Relaxed structures: Fm-3m BaS(100) on P-4m2 AlInAs2(100) [zincblende (110)]

6 cells of BaS(100) on 5 of AlInAs2(100), with [01-3] along [02-1]; the film is strained by +2.5% and −2.7% in the plane and +0.3% along its normal. The learned potential PET-MAD placed the film on the substrate, for up to three pairs of terminations. DFT then relaxed up to 6 Å on each side of the interface, with the rest of the substrate held and the rest of the film rigid, and the same atoms of each slab alone.

The interface (30 Al, 60 As, 36 Ba, 30 In and 36 S atoms), relaxed in r2SCAN+rVV10:
192
Lattice="-8.2796 5.8982 0 -4.1398 -11.7964 0 0 0 56" pbc="T T F"
As -6.212 -7.72 6.98
As -10.351 -1.822 6.98
As -6.212 -1.822 6.98
As -2.072 -1.822 6.98
As -6.212 4.077 6.98
In -8.281 -6.338 7.634
In -4.142 -6.338 7.634
In -8.281 -0.44 7.634
In -4.142 -0.44 7.634
In -8.281 5.458 7.634
As -4.139 -10.197 9.226
Al -6.208 -8.849 9.161
As -8.278 -4.299 9.226
As -4.139 -4.299 9.226
Al -10.348 -2.951 9.161
Al -6.208 -2.951 9.161
Al -2.068 -2.951 9.161
As -8.278 1.599 9.226
As -4.139 1.6 9.226
Al -6.208 2.947 9.161
As -6.206 -7.53 11.283
In -8.275 -5.912 11.321
In -4.136 -5.912 11.321
As -10.346 -1.632 11.283
As -6.206 -1.632 11.283
As -2.066 -1.631 11.283
In -8.275 -0.014 11.321
In -4.136 -0.014 11.321
As -6.206 4.267 11.283
In -8.275 5.884 11.321
As -4.14 -10.195 13.367
Al -6.21 -8.847 13.367
As -8.28 -4.297 13.367
As -4.14 -4.297 13.367
Al -10.35 -2.949 13.367
Al -6.21 -2.949 13.367
Al -2.07 -2.949 13.367
As -8.28 1.601 13.367
As -4.14 1.601 13.367
Al -6.21 2.949 13.367
As -6.21 -7.499 15.437
In -8.28 -5.898 15.437
In -4.14 -5.898 15.437
As -10.35 -1.601 15.437
As -6.21 -1.601 15.437
As -2.07 -1.601 15.437
In -8.28 0 15.437
In -4.14 0 15.437
In 0 0 15.437
As -6.21 4.297 15.437
As -4.14 -10.195 17.507
Al -6.21 -8.847 17.507
As -8.28 -4.297 17.507
As -4.14 -4.297 17.507
Al -10.35 -2.949 17.507
Al -6.21 -2.949 17.507
Al -2.07 -2.949 17.507
As -8.28 1.601 17.507
As -4.14 1.601 17.507
Al -6.21 2.949 17.507
As -6.21 -7.499 19.576
In -8.28 -5.898 19.576
In -4.14 -5.898 19.576
As -10.35 -1.601 19.576
As -6.21 -1.601 19.576
As -2.07 -1.601 19.576
In -8.28 0 19.576
In -4.14 0 19.576
In 0 0 19.576
As -6.21 4.297 19.576
As -4.14 -10.195 21.646
Al -6.21 -8.847 21.646
As -8.28 -4.297 21.646
As -4.14 -4.297 21.646
Al -10.35 -2.949 21.646
Al -6.21 -2.949 21.646
Al -2.07 -2.949 21.646
As -8.28 1.601 21.646
As -4.14 1.601 21.646
Al -6.21 2.949 21.646
As -6.21 -7.499 23.716
In -8.28 -5.898 23.716
In -4.14 -5.898 23.716
As -10.35 -1.601 23.716
As -6.21 -1.601 23.716
As -2.07 -1.601 23.716
In -8.28 0 23.716
In -4.14 0 23.716
In 0 0 23.716
As -6.21 4.297 23.716
Al -6.224 -8.909 25.713
Al -10.378 -2.992 25.723
Al -6.208 -2.947 25.744
As -4.159 -10.272 25.835
As -8.283 -4.319 25.815
As -4.121 -4.255 25.762
As -4.145 1.542 25.836
As -8.289 1.632 25.77
Al -6.197 2.941 25.805
Al -2.062 -2.878 25.89
As -6.215 -7.444 27.682
As -10.352 -1.494 27.679
In -4.175 -5.847 27.825
As -6.155 -1.518 27.753
In -8.357 -5.945 27.908
In -8.243 0.058 27.856
As -6.228 4.219 27.927
In -4.015 0.038 28.03
In -8.294 5.816 27.97
As -2.078 -1.728 28.162
Al -6.146 -9.169 29.349
Al -6.276 -3.388 29.252
Al -10.344 -3.285 29.256
As -8.227 1.369 30.039
As -4.08 -10.245 30.089
As -4.364 -4.586 30.109
As -8.33 -4.374 30.058
Al -6.287 2.939 30.083
Al -2.154 -3.454 30.238
As -4.027 1.609 30.178
S -6.577 4.112 32.025
S -2.451 -3.216 32.554
Ba -1.894 -0.193 32.552
Ba -3.788 -6.449 32.982
Ba -9.985 -4.558 32.975
Ba -5.964 -2.594 33.005
Ba -7.827 -8.453 33.111
S -9.007 -1.621 33.15
Ba -7.809 1.27 33.166
S -4.797 -9.295 33.289
S -6.852 -5.546 33.29
S -4.871 0.297 33.332
S -3.714 -6.408 36.221
S -10.002 -4.562 36.226
Ba -2.718 -3.47 36.226
S -5.808 -2.571 36.221
S -1.627 -0.579 36.173
Ba -4.79 -9.405 36.294
S -7.981 -8.44 36.277
Ba -6.859 -5.504 36.296
Ba -8.954 -1.594 36.253
Ba -4.749 0.37 36.314
S -7.944 1.415 36.297
Ba -6.889 4.334 36.353
S -4.798 -9.423 39.467
Ba -7.903 -8.44 39.467
Ba -3.763 -6.473 39.467
S -6.868 -5.49 39.467
Ba -9.973 -4.508 39.467
S -2.728 -3.524 39.467
Ba -5.833 -2.541 39.467
S -8.938 -1.558 39.467
Ba -1.693 -0.575 39.467
S -4.798 0.408 39.467
Ba -7.903 1.391 39.467
S -6.868 4.34 39.467
Ba -4.798 -9.423 42.671
S -7.903 -8.44 42.671
S -3.763 -6.473 42.671
Ba -6.868 -5.49 42.671
S -9.973 -4.508 42.671
Ba -2.728 -3.524 42.671
S -5.833 -2.541 42.671
Ba -8.938 -1.558 42.671
S -1.693 -0.575 42.671
Ba -4.798 0.408 42.671
S -7.903 1.391 42.671
Ba -6.868 4.34 42.671
S -4.798 -9.419 45.888
Ba -7.898 -8.44 45.879
Ba -3.758 -6.474 45.879
S -6.868 -5.487 45.888
Ba -9.968 -4.508 45.879
S -2.728 -3.521 45.888
Ba -5.828 -2.542 45.879
S -8.938 -1.555 45.888
Ba -1.689 -0.576 45.879
S -4.798 0.411 45.888
Ba -7.898 1.39 45.879
S -6.868 4.343 45.888
Ba -4.794 -9.43 49.02
S -7.898 -8.445 49.015
S -3.758 -6.479 49.015
Ba -6.864 -5.497 49.02
S -9.968 -4.513 49.015
Ba -2.724 -3.531 49.02
S -5.828 -2.546 49.015
Ba -8.934 -1.565 49.02
S -1.688 -0.58 49.015
Ba -4.794 0.401 49.02
S -7.898 1.386 49.015
Ba -6.864 4.333 49.02

The strained slab of Fm-3m BaS(100) alone (36 Ba and 36 S atoms), relaxed in r2SCAN+rVV10:
72
Lattice="-8.2796 5.8982 0 -4.1398 -11.7964 0 0 0 30.24" pbc="T T F"
S -4.793 -9.43 7.174
Ba -7.899 -8.449 7.17
Ba -3.759 -6.483 7.17
S -6.863 -5.498 7.174
Ba -9.969 -4.517 7.17
S -2.723 -3.532 7.174
Ba -5.829 -2.551 7.17
S -8.933 -1.566 7.174
Ba -1.689 -0.585 7.17
S -4.793 0.4 7.174
Ba -7.899 1.381 7.17
S -6.863 4.333 7.174
Ba -4.797 -9.427 10.308
S -7.903 -8.441 10.301
S -3.763 -6.475 10.301
Ba -6.867 -5.494 10.308
S -9.973 -4.509 10.301
Ba -2.727 -3.528 10.308
S -5.833 -2.543 10.301
Ba -8.937 -1.562 10.308
S -1.694 -0.577 10.301
Ba -4.797 0.404 10.308
S -7.903 1.389 10.301
Ba -6.867 4.336 10.308
S -4.798 -9.425 13.517
Ba -7.903 -8.442 13.517
Ba -3.763 -6.476 13.517
S -6.868 -5.493 13.517
Ba -9.973 -4.51 13.517
S -2.728 -3.526 13.517
Ba -5.833 -2.543 13.517
S -8.938 -1.561 13.517
Ba -1.693 -0.577 13.517
S -4.798 0.406 13.517
Ba -7.903 1.389 13.517
S -6.868 4.338 13.517
Ba -4.798 -9.425 16.721
S -7.903 -8.442 16.721
S -3.763 -6.476 16.721
Ba -6.868 -5.493 16.721
S -9.973 -4.51 16.721
Ba -2.728 -3.526 16.721
S -5.833 -2.543 16.721
Ba -8.938 -1.561 16.721
S -1.693 -0.577 16.721
Ba -4.798 0.406 16.721
S -7.903 1.389 16.721
Ba -6.868 4.338 16.721
S -4.798 -9.421 19.938
Ba -7.898 -8.442 19.929
Ba -3.758 -6.476 19.929
S -6.868 -5.489 19.938
Ba -9.968 -4.51 19.929
S -2.728 -3.523 19.938
Ba -5.828 -2.544 19.929
S -8.938 -1.557 19.938
Ba -1.688 -0.578 19.929
S -4.798 0.409 19.938
Ba -7.898 1.388 19.929
S -6.868 4.341 19.938
Ba -4.794 -9.432 23.07
S -7.897 -8.447 23.065
S -3.757 -6.481 23.065
Ba -6.864 -5.5 23.07
S -9.967 -4.515 23.065
Ba -2.724 -3.534 23.07
S -5.827 -2.549 23.065
Ba -8.934 -1.567 23.07
S -1.688 -0.583 23.065
Ba -4.794 0.399 23.07
S -7.897 1.384 23.065
Ba -6.864 4.331 23.07

The interface (30 Al, 60 As, 36 Ba, 30 In and 36 S atoms), relaxed in r2SCAN+rVV10:
192
Lattice="-8.2796 5.8982 0 -4.1398 -11.7964 0 0 0 56" pbc="T T F"
As -4.144 -10.325 6.953
As -8.284 -4.427 6.953
As -4.144 -4.427 6.953
As -8.284 1.471 6.953
As -4.144 1.471 6.953
Al -6.213 -9.241 7.696
Al -10.353 -3.343 7.696
Al -6.213 -3.343 7.696
Al -2.074 -3.343 7.696
Al -6.213 2.555 7.696
In -4.138 -11.762 9.185
In -8.278 -5.864 9.185
In -4.138 -5.864 9.185
In -8.278 0.035 9.185
In -4.138 0.035 9.185
As -6.209 -7.475 9.364
As -10.349 -1.577 9.364
As -6.209 -1.577 9.364
As -2.07 -1.577 9.364
As -6.209 4.321 9.364
As -4.14 -10.22 11.35
Al -6.21 -8.864 11.406
As -8.28 -4.322 11.35
As -4.14 -4.322 11.35
Al -10.35 -2.966 11.406
Al -6.21 -2.966 11.406
Al -2.07 -2.966 11.406
As -8.28 1.577 11.35
As -4.14 1.577 11.35
Al -6.21 2.933 11.406
As -6.21 -7.499 13.449
In -8.28 -5.898 13.449
In -4.14 -5.898 13.449
As -10.35 -1.601 13.449
As -6.21 -1.601 13.449
As -2.07 -1.601 13.449
In -8.28 0 13.449
In -4.14 0 13.449
In 0 0 13.449
As -6.21 4.297 13.449
As -4.14 -10.195 15.518
Al -6.21 -8.847 15.518
As -8.28 -4.297 15.518
As -4.14 -4.297 15.518
Al -10.35 -2.949 15.518
Al -6.21 -2.949 15.518
Al -2.07 -2.949 15.518
As -8.28 1.601 15.518
As -4.14 1.601 15.518
Al -6.21 2.949 15.518
As -6.21 -7.499 17.588
In -8.28 -5.898 17.588
In -4.14 -5.898 17.588
As -10.35 -1.601 17.588
As -6.21 -1.601 17.588
As -2.07 -1.601 17.588
In -8.28 0 17.588
In -4.14 0 17.588
In 0 0 17.588
As -6.21 4.297 17.588
As -4.14 -10.195 19.658
Al -6.21 -8.847 19.658
As -8.28 -4.297 19.658
As -4.14 -4.297 19.658
Al -10.35 -2.949 19.658
Al -6.21 -2.949 19.658
Al -2.07 -2.949 19.658
As -8.28 1.601 19.658
As -4.14 1.601 19.658
Al -6.21 2.949 19.658
As -6.21 -7.499 21.728
In -8.28 -5.898 21.728
In -4.14 -5.898 21.728
As -10.35 -1.601 21.728
As -6.21 -1.601 21.728
As -2.07 -1.601 21.728
In -8.28 0 21.728
In -4.14 0 21.728
In 0 0 21.728
As -6.21 4.297 21.728
As -4.14 -10.195 23.798
Al -6.21 -8.847 23.798
As -8.28 -4.297 23.798
As -4.14 -4.297 23.798
Al -10.35 -2.949 23.798
Al -6.21 -2.949 23.798
Al -2.07 -2.949 23.798
As -8.28 1.601 23.798
As -4.14 1.601 23.798
Al -6.21 2.949 23.798
As -6.227 -7.444 25.808
In -12.408 -5.897 25.837
In -8.296 -0.052 25.816
In -4.17 -0.034 25.828
As -6.179 4.337 25.825
In -4.114 -5.906 25.899
As -10.349 -1.657 25.891
As -6.227 -1.664 25.889
As -2.072 -1.606 25.86
In -8.279 -5.799 25.991
As -8.305 1.619 27.849
As -4.144 1.691 27.842
As -4.099 -10.105 27.89
Al -6.191 -8.769 27.864
Al -2.135 -2.977 27.929
Al -6.256 2.973 27.863
As -4.153 -4.368 28.02
Al -6.21 -3.011 28.003
Al -10.264 -2.881 28.073
As -8.288 -4.391 28.252
In -4.106 -0.303 29.428
In -8.347 5.505 29.352
In -8.228 -0.367 29.481
As -6.129 -7.73 30.009
As -2.098 -1.77 30.063
As -6.14 -1.736 30.097
As -6.395 4.001 30.053
In -8.352 -6.42 30.195
In -4.213 -5.943 30.152
As -10.321 -1.66 30.218
S -4.643 -4.835 32.458
Ba -8.014 -3.408 32.819
S -8.757 -6.4 32.856
Ba -3.769 -1.769 33.043
Ba -5.862 2.25 33.041
Ba -12.119 -5.697 33.095
S -2.801 1.149 33.136
Ba -5.783 -7.756 33.19
Ba -9.918 0.214 33.169
S -6.886 -0.602 33.298
S -8.924 3.14 33.301
S -11.079 -2.798 33.366
Ba -8.92 -6.593 36.24
S -7.833 -3.684 36.173
S -5.863 -7.618 36.322
S -12.027 -5.686 36.258
Ba -4.806 -4.695 36.309
S -3.787 -1.778 36.257
Ba -6.853 -0.717 36.325
S -10.029 0.233 36.31
Ba -2.746 1.188 36.279
S -5.786 2.264 36.256
Ba -8.928 3.172 36.325
Ba -10.974 -2.741 36.354
Ba -5.83 -7.627 39.49
S -8.935 -6.644 39.49
Ba -12.04 -5.661 39.49
S -4.795 -4.678 39.49
Ba -7.9 -3.695 39.49
S -11.005 -2.712 39.49
Ba -3.76 -1.729 39.49
S -6.865 -0.746 39.49
Ba -9.97 0.237 39.49
S -2.725 1.22 39.49
Ba -5.83 2.204 39.49
S -8.935 3.187 39.49
S -5.83 -7.627 42.694
Ba -8.935 -6.644 42.694
S -12.04 -5.661 42.694
Ba -4.795 -4.678 42.694
S -7.9 -3.695 42.694
Ba -11.005 -2.712 42.694
S -3.76 -1.729 42.694
Ba -6.865 -0.746 42.694
S -9.97 0.237 42.694
Ba -2.725 1.22 42.694
S -5.83 2.204 42.694
Ba -8.935 3.187 42.694
Ba -5.825 -7.627 45.903
S -8.935 -6.64 45.911
Ba -12.035 -5.661 45.903
S -4.795 -4.674 45.911
Ba -7.895 -3.695 45.903
S -11.005 -2.708 45.911
Ba -3.755 -1.729 45.903
S -6.865 -0.742 45.911
Ba -9.965 0.237 45.903
S -2.725 1.224 45.911
Ba -5.825 2.203 45.903
S -8.935 3.19 45.911
S -5.825 -7.632 49.039
Ba -8.931 -6.651 49.044
S -12.034 -5.666 49.039
Ba -4.791 -4.685 49.044
S -7.894 -3.7 49.039
Ba -11.001 -2.719 49.044
S -3.755 -1.734 49.039
Ba -6.861 -0.753 49.044
S -9.964 0.232 49.039
Ba -2.721 1.214 49.044
S -5.824 2.198 49.039
Ba -8.931 3.179 49.044
